Relaxed structures: F-43m CdSe(100) on Amm2 BaTiO3(100)

4 cells of CdSe(100) on 5 of BaTiO3(100), with [01-1] along [031]; the film is strained by +4.0% and +3.7% in the plane and −5.9% along its normal. The learned potential PET-MAD placed the film on the substrate, for up to three pairs of terminations. DFT then relaxed up to 6 Å on each side of the interface, with the rest of the substrate held and the rest of the film rigid, and the same atoms of each slab alone.

The strained slab of F-43m CdSe(100) alone (32 Cd and 32 Se atoms), relaxed in r2SCAN+rVV10:
64
Lattice="-8.0162 4.0134 0 -4.0345 -8.0268 0 0 0 33.6" pbc="T T F"
Cd -5.184 -4.971 6.625
Cd -7.177 1.051 6.626
Se -10.116 -4.783 6.677
Se -4.091 -2.776 6.677
Se -8.283 -1.141 6.671
Se -2.256 0.865 6.671
Cd -2.179 -3.972 8.145
Cd -6.191 -1.965 8.15
Cd -4.169 2.048 8.145
Cd -0.166 0.041 8.15
Se -3.2 -5.973 9.612
Se -7.186 -3.978 9.613
Se -1.161 -1.972 9.613
Se -5.19 0.048 9.612
Cd -5.194 -4.978 11.05
Cd -9.202 -2.971 11.05
Cd -3.176 -0.965 11.05
Cd -7.184 1.042 11.05
Se -4.185 -2.971 12.486
Se -8.193 -0.965 12.486
Se -2.168 1.042 12.486
Se -6.176 3.049 12.486
Cd -2.181 -3.975 13.923
Cd -6.189 -1.968 13.923
Cd -0.164 0.039 13.923
Cd -4.172 2.046 13.923
Se -3.19 -5.981 15.36
Se -7.198 -3.975 15.36
Se -1.172 -1.968 15.36
Se -5.18 0.039 15.36
Cd -5.194 -4.978 16.797
Cd -9.202 -2.971 16.797
Cd -3.176 -0.965 16.797
Cd -7.184 1.042 16.797
Se -4.185 -2.971 18.234
Se -8.193 -0.965 18.234
Se -2.168 1.042 18.234
Se -6.176 3.049 18.234
Cd -2.181 -3.975 19.671
Cd -6.189 -1.968 19.671
Cd -0.164 0.039 19.671
Cd -4.172 2.046 19.671
Se -3.19 -5.981 21.108
Se -7.198 -3.975 21.108
Se -1.172 -1.968 21.108
Se -5.18 0.039 21.108
Cd -5.194 -4.978 22.545
Cd -9.202 -2.971 22.545
Cd -3.176 -0.965 22.545
Cd -7.184 1.042 22.545
Se -4.184 -2.957 23.975
Se -8.202 -0.973 23.974
Se -2.177 1.034 23.974
Se -6.175 3.063 23.975
Cd -2.186 -3.975 25.444
Cd -6.195 -1.969 25.448
Cd -0.17 0.038 25.448
Cd -4.176 2.045 25.444
Se -3.387 -5.883 26.917
Se -7.02 -4.068 26.917
Se -5.378 0.137 26.917
Se -9.011 1.953 26.917
Cd -9.21 -2.963 26.975
Cd -3.185 -0.956 26.975

The interface (25 Ba, 32 Cd, 75 O, 32 Se and 25 Ti atoms), relaxed in r2SCAN+rVV10:
189
Lattice="-8.0162 4.0134 0 -4.0345 -8.0268 0 0 0 56" pbc="T T F"
O -7.891 -5.929 7.411
O -3.878 -5.929 7.411
O -9.95 -3.867 7.413
O -5.936 -3.867 7.413
O -7.881 -1.916 7.411
O -3.867 -1.916 7.411
O -9.939 0.146 7.413
O -5.926 0.146 7.413
O -1.912 0.146 7.413
O -7.87 2.098 7.411
Ti -6.092 -6.077 7.532
Ti -10.095 -2.063 7.532
Ti -6.081 -2.063 7.532
Ti -2.068 -2.063 7.532
Ti -6.071 1.95 7.532
Ba -12.042 -4.007 9.329
Ba -8.029 -4.007 9.329
Ba -4.016 -4.007 9.329
Ba -8.018 0.006 9.329
Ba -4.005 0.006 9.329
O -5.973 -5.959 9.411
O -9.976 -1.945 9.411
O -5.963 -1.945 9.411
O -1.949 -1.945 9.411
O -5.952 2.068 9.411
Ti -6.096 -6.079 11.414
O -7.94 -5.962 11.398
O -3.927 -5.962 11.398
O -9.984 -3.913 11.398
O -5.971 -3.913 11.398
Ti -10.099 -2.066 11.414
Ti -6.086 -2.066 11.414
Ti -2.073 -2.066 11.414
O -7.93 -1.949 11.398
O -3.916 -1.949 11.398
O -9.974 0.1 11.398
O -5.96 0.1 11.398
O -1.947 0.1 11.398
Ti -6.075 1.947 11.414
O -7.919 2.064 11.398
O -5.981 -5.965 13.379
Ba -12.045 -4.008 13.379
Ba -8.032 -4.008 13.379
Ba -4.019 -4.008 13.379
O -9.984 -1.952 13.379
O -5.97 -1.952 13.379
O -1.957 -1.952 13.379
Ba -8.022 0.005 13.379
Ba -4.008 0.005 13.379
O -5.96 2.062 13.379
Ti -6.077 -6.061 15.365
O -7.961 -5.971 15.365
O -3.948 -5.971 15.365
O -9.995 -3.932 15.365
O -5.982 -3.932 15.365
Ti -10.08 -2.048 15.365
O -7.951 -1.958 15.365
Ti -6.067 -2.048 15.365
O -3.937 -1.958 15.365
Ti -2.054 -2.048 15.365
O -9.985 0.081 15.365
O -5.971 0.081 15.365
O -1.958 0.081 15.365
Ti -6.056 1.965 15.365
O -7.94 2.055 15.365
O -5.981 -5.965 17.35
Ba -12.045 -4.008 17.35
Ba -8.032 -4.008 17.35
Ba -4.019 -4.008 17.35
O -9.984 -1.952 17.35
O -5.97 -1.952 17.35
O -1.957 -1.952 17.35
Ba -8.022 0.005 17.35
Ba -4.008 0.005 17.35
O -5.96 2.062 17.35
Ti -6.077 -6.061 19.336
O -7.961 -5.971 19.336
O -3.948 -5.971 19.336
O -9.995 -3.932 19.336
O -5.982 -3.932 19.336
Ti -10.08 -2.048 19.336
O -7.951 -1.958 19.336
Ti -6.067 -2.048 19.336
O -3.937 -1.958 19.336
Ti -2.054 -2.048 19.336
O -9.985 0.081 19.336
O -5.971 0.081 19.336
O -1.958 0.081 19.336
Ti -6.056 1.965 19.336
O -7.94 2.055 19.336
O -5.954 -5.978 21.277
Ba -12.044 -4.006 21.315
Ba -8.011 -4.015 21.305
Ba -4.04 -4.001 21.32
O -5.968 -1.948 21.279
Ba -7.999 0.003 21.316
Ba -4.021 0.016 21.305
O -5.976 2.083 21.277
O -1.968 -1.977 21.368
O -9.988 -1.944 21.366
Ti -6.061 -6.059 23.343
O -7.971 -5.987 23.275
O -3.923 -5.984 23.347
O -9.985 -3.918 23.348
O -5.991 -3.937 23.286
Ti -10.049 -2.044 23.306
Ti -2.04 -2.02 23.304
O -5.99 0.066 23.28
Ti -6.055 1.977 23.34
O -7.993 -1.962 23.36
Ti -6.067 -2.031 23.374
O -3.922 -1.951 23.36
O -1.96 0.037 23.351
O -9.983 0.084 23.413
O -7.98 2.069 23.351
O -5.995 -5.926 25.155
Ba -7.981 -4.083 25.237
O -5.965 -1.942 25.198
Ba -4.06 0.065 25.233
O -5.922 2.033 25.155
Ba -12.039 -3.995 25.302
Ba -4.039 -4.014 25.257
Ba -7.993 0.035 25.271
O -10.001 -1.989 25.461
O -1.957 -1.935 25.473
Cd -9.648 -2.318 27.605
Cd -2.364 -1.641 27.609
Se -1.994 0.862 28.25
Se -10.063 -4.805 28.258
Se -4.083 -3.319 28.52
Se -7.95 -0.627 28.533
Cd -8.041 -5.989 29.711
Cd -4.039 -7.987 29.826
Cd -6.014 -1.977 29.853
Cd -2.015 -3.981 30.089
Se -7.046 -4.013 31.244
Se -5 0.066 31.246
Se -3.047 -6.042 31.347
Se -0.983 -1.917 31.344
Cd -5.028 -4.983 32.727
Cd -9.036 -2.977 32.727
Cd -3.01 -0.97 32.727
Cd -7.019 1.037 32.727
Se -6.036 -6.99 34.163
Se -10.044 -4.983 34.163
Se -4.019 -2.977 34.163
Se -8.027 -0.97 34.163
Cd -4.032 -7.993 35.6
Cd -8.04 -5.987 35.6
Cd -2.015 -3.98 35.6
Cd -6.023 -1.973 35.6
Se -3.024 -5.987 37.037
Se -7.032 -3.98 37.037
Se -1.006 -1.973 37.037
Se -5.014 0.033 37.037
Cd -5.028 -4.983 38.474
Cd -9.036 -2.977 38.474
Cd -3.01 -0.97 38.474
Cd -7.019 1.037 38.474
Se -6.036 -6.99 39.911
Se -10.044 -4.983 39.911
Se -4.019 -2.977 39.911
Se -8.027 -0.97 39.911
Cd -4.032 -7.993 41.348
Cd -8.04 -5.987 41.348
Cd -2.015 -3.98 41.348
Cd -6.023 -1.973 41.348
Se -3.024 -5.987 42.785
Se -7.032 -3.98 42.785
Se -1.006 -1.973 42.785
Se -5.014 0.033 42.785
Cd -5.028 -4.983 44.222
Cd -9.036 -2.977 44.222
Cd -3.01 -0.97 44.222
Cd -7.019 1.037 44.222
Se -6.035 -6.976 45.652
Se -10.053 -4.992 45.651
Se -4.028 -2.985 45.651
Se -8.026 -0.955 45.652
Cd -4.037 -7.994 47.121
Cd -8.047 -5.988 47.125
Cd -2.021 -3.981 47.125
Cd -6.028 -1.974 47.121
Se -7.229 -3.882 48.594
Se -10.862 -2.066 48.594
Se -1.204 -1.875 48.594
Se -4.837 -0.06 48.594
Cd -5.036 -4.975 48.652
Cd -7.027 1.045 48.652

The interface (25 Ba, 32 Cd, 75 O, 32 Se and 25 Ti atoms), relaxed in r2SCAN+rVV10:
189
Lattice="-8.0162 4.0134 0 -4.0345 -8.0268 0 0 0 57.6" pbc="T T F"
O -7.891 -5.929 6.647
O -3.878 -5.929 6.647
O -9.95 -3.867 6.649
O -5.936 -3.867 6.649
O -7.881 -1.916 6.647
O -3.867 -1.916 6.647
O -9.939 0.146 6.649
O -5.926 0.146 6.649
O -1.912 0.146 6.649
O -7.87 2.098 6.647
Ti -6.092 -6.077 6.768
Ti -10.095 -2.063 6.768
Ti -6.081 -2.063 6.768
Ti -2.068 -2.063 6.768
Ti -6.071 1.95 6.768
O -5.973 -5.959 8.647
Ba -12.042 -4.007 8.565
Ba -8.029 -4.007 8.565
Ba -4.016 -4.007 8.565
O -9.976 -1.945 8.647
O -5.963 -1.945 8.647
O -1.949 -1.945 8.647
Ba -8.018 0.006 8.565
Ba -4.005 0.006 8.565
O -5.952 2.068 8.647
Ti -6.096 -6.079 10.65
O -7.94 -5.962 10.633
O -3.927 -5.962 10.633
O -9.984 -3.913 10.634
O -5.971 -3.913 10.634
Ti -10.099 -2.066 10.65
Ti -6.086 -2.066 10.65
Ti -2.073 -2.066 10.65
O -7.93 -1.949 10.633
O -3.916 -1.949 10.633
O -9.974 0.1 10.634
O -5.96 0.1 10.634
O -1.947 0.1 10.634
Ti -6.075 1.947 10.65
O -7.919 2.064 10.633
O -5.981 -5.965 12.615
Ba -12.045 -4.008 12.615
Ba -8.032 -4.008 12.615
Ba -4.019 -4.008 12.615
O -9.984 -1.952 12.615
O -5.97 -1.952 12.615
O -1.957 -1.952 12.615
Ba -8.022 0.005 12.615
Ba -4.008 0.005 12.615
O -5.96 2.062 12.615
Ti -6.077 -6.061 14.6
O -7.961 -5.971 14.6
O -3.948 -5.971 14.6
O -9.995 -3.932 14.6
O -5.982 -3.932 14.6
Ti -10.08 -2.048 14.6
O -7.951 -1.958 14.6
Ti -6.067 -2.048 14.6
O -3.937 -1.958 14.6
Ti -2.054 -2.048 14.6
O -9.985 0.081 14.6
O -5.971 0.081 14.6
O -1.958 0.081 14.6
Ti -6.056 1.965 14.6
O -7.94 2.055 14.6
O -5.981 -5.965 16.586
Ba -12.045 -4.008 16.586
Ba -8.032 -4.008 16.586
Ba -4.019 -4.008 16.586
O -9.984 -1.952 16.586
O -5.97 -1.952 16.586
O -1.957 -1.952 16.586
Ba -8.022 0.005 16.586
Ba -4.008 0.005 16.586
O -5.96 2.062 16.586
Ti -6.077 -6.061 18.572
O -7.961 -5.971 18.572
O -3.948 -5.971 18.572
O -9.995 -3.932 18.572
O -5.982 -3.932 18.572
Ti -10.08 -2.048 18.572
O -7.951 -1.958 18.572
Ti -6.067 -2.048 18.572
O -3.937 -1.958 18.572
Ti -2.054 -2.048 18.572
O -9.985 0.081 18.572
O -5.971 0.081 18.572
O -1.958 0.081 18.572
Ti -6.056 1.965 18.572
O -7.94 2.055 18.572
O -5.982 -5.968 20.531
Ba -12.043 -4.006 20.541
Ba -8.027 -4.007 20.542
Ba -4.017 -4.002 20.542
O -9.987 -1.955 20.531
O -5.969 -1.955 20.528
O -1.958 -1.951 20.529
Ba -8.017 0.008 20.538
Ba -4.002 0.01 20.542
O -5.958 2.062 20.527
O -7.97 -5.974 22.565
Ti -6.048 -6.043 22.601
O -3.967 -5.978 22.561
O -10.004 -3.947 22.572
O -5.98 -3.945 22.566
Ti -10.069 -2.028 22.586
O -7.968 -1.965 22.56
Ti -6.049 -2.028 22.596
O -3.947 -1.962 22.574
Ti -2.029 -2.031 22.596
O -9.988 0.066 22.555
O -5.979 0.063 22.553
O -1.957 0.068 22.573
O -7.952 2.049 22.557
Ti -6.041 1.977 22.595
Ba -8.031 -4.013 24.441
Ba -3.999 0.017 24.449
O -5.975 -5.958 24.483
Ba -12.027 -4.013 24.475
Ba -4.02 -3.991 24.473
O -1.924 -1.968 24.466
O -9.996 -1.929 24.46
O -5.986 -1.944 24.466
Ba -8.027 -0.01 24.454
O -5.964 2.041 24.467
Se -9.631 -3.081 27.39
Se -3.675 -1.727 27.396
Cd -8.326 -4.282 29.189
Cd -5.204 -0.867 29.201
Cd -11.221 -2.65 29.289
Cd -2.083 -2.227 29.265
Se -6.727 -2.565 30.539
Se -4.696 1.458 30.463
Se -2.658 -4.443 30.623
Se -0.627 -0.446 30.556
Cd -4.719 -3.496 32.026
Cd -8.654 -1.478 32.021
Cd -2.676 0.554 32.005
Cd -6.643 2.487 32.012
Se -5.688 -5.501 33.432
Se -9.696 -3.494 33.432
Se -3.67 -1.487 33.432
Se -7.678 0.519 33.432
Cd -3.683 -6.504 34.869
Cd -7.692 -4.497 34.869
Cd -1.666 -2.491 34.869
Cd -5.674 -0.484 34.869
Se -2.675 -4.497 36.306
Se -6.683 -2.491 36.306
Se -0.658 -0.484 36.306
Se -4.666 1.523 36.306
Cd -4.679 -3.494 37.743
Cd -8.687 -1.487 37.743
Cd -2.662 0.519 37.743
Cd -6.67 2.526 37.743
Se -5.688 -5.501 39.18
Se -9.696 -3.494 39.18
Se -3.67 -1.487 39.18
Se -7.678 0.519 39.18
Cd -3.683 -6.504 40.617
Cd -7.692 -4.497 40.617
Cd -1.666 -2.491 40.617
Cd -5.674 -0.484 40.617
Se -2.675 -4.497 42.054
Se -6.683 -2.491 42.054
Se -0.658 -0.484 42.054
Se -4.666 1.523 42.054
Cd -4.679 -3.494 43.49
Cd -8.687 -1.487 43.49
Cd -2.662 0.519 43.49
Cd -6.67 2.526 43.49
Se -5.688 -5.501 44.927
Se -9.696 -3.494 44.927
Se -3.67 -1.487 44.927
Se -7.678 0.519 44.927
Cd -3.662 -6.523 46.355
Cd -7.715 -4.486 46.353
Cd -1.689 -2.48 46.353
Cd -5.653 -0.503 46.355
Se -2.682 -4.499 47.809
Se -6.688 -2.49 47.815
Se -0.662 -0.484 47.815
Se -4.672 1.521 47.809
Cd -4.928 -3.995 49.159
Cd -8.441 -0.984 49.157
Cd -2.415 1.023 49.157
Cd -6.919 2.025 49.159
Se -5.704 -5.494 51.006
Se -7.694 0.526 51.006

The strained slab of F-43m CdSe(100) alone (32 Cd and 32 Se atoms), relaxed in r2SCAN+rVV10:
64
Lattice="-8.0162 4.0134 0 -4.0345 -8.0268 0 0 0 38.4" pbc="T T F"
Se -9.71 -3.547 7.379
Se -3.683 -1.538 7.379
Cd -8.171 -4.221 9.221
Cd -11.172 -2.721 9.222
Cd -2.144 -2.215 9.22
Cd -5.145 -0.715 9.223
Se -2.652 -4.486 10.568
Se -6.665 -2.478 10.567
Se -0.639 -0.472 10.567
Se -4.642 1.534 10.569
Cd -4.673 -3.512 12.018
Cd -8.661 -1.465 12.023
Cd -2.635 0.541 12.023
Cd -6.664 2.508 12.018
Se -5.671 -5.498 13.451
Se -9.679 -3.491 13.451
Se -3.653 -1.484 13.451
Se -7.662 0.522 13.451
Cd -3.667 -6.501 14.888
Cd -7.675 -4.494 14.888
Cd -1.649 -2.488 14.888
Cd -5.658 -0.481 14.888
Se -2.658 -4.494 16.325
Se -6.666 -2.488 16.325
Se -0.641 -0.481 16.325
Se -4.649 1.526 16.325
Cd -4.662 -3.491 17.762
Cd -8.67 -1.484 17.762
Cd -2.645 0.522 17.762
Cd -6.653 2.529 17.762
Se -5.671 -5.498 19.199
Se -9.679 -3.491 19.199
Se -3.653 -1.484 19.199
Se -7.662 0.522 19.199
Cd -3.667 -6.501 20.636
Cd -7.675 -4.494 20.636
Cd -1.649 -2.488 20.636
Cd -5.658 -0.481 20.636
Se -2.658 -4.494 22.073
Se -6.666 -2.488 22.073
Se -0.641 -0.481 22.073
Se -4.649 1.526 22.073
Cd -4.662 -3.491 23.509
Cd -8.67 -1.484 23.509
Cd -2.645 0.522 23.509
Cd -6.653 2.529 23.509
Se -5.671 -5.498 24.946
Se -9.679 -3.491 24.946
Se -3.653 -1.484 24.946
Se -7.662 0.522 24.946
Cd -3.645 -6.52 26.374
Cd -7.698 -4.483 26.372
Cd -1.672 -2.477 26.372
Cd -5.636 -0.5 26.374
Se -2.665 -4.496 27.828
Se -6.671 -2.487 27.834
Se -0.645 -0.481 27.834
Se -4.656 1.524 27.828
Cd -4.911 -3.992 29.178
Cd -8.424 -0.981 29.176
Cd -2.398 1.026 29.176
Cd -6.902 2.028 29.178
Se -5.687 -5.491 31.025
Se -7.678 0.529 31.025
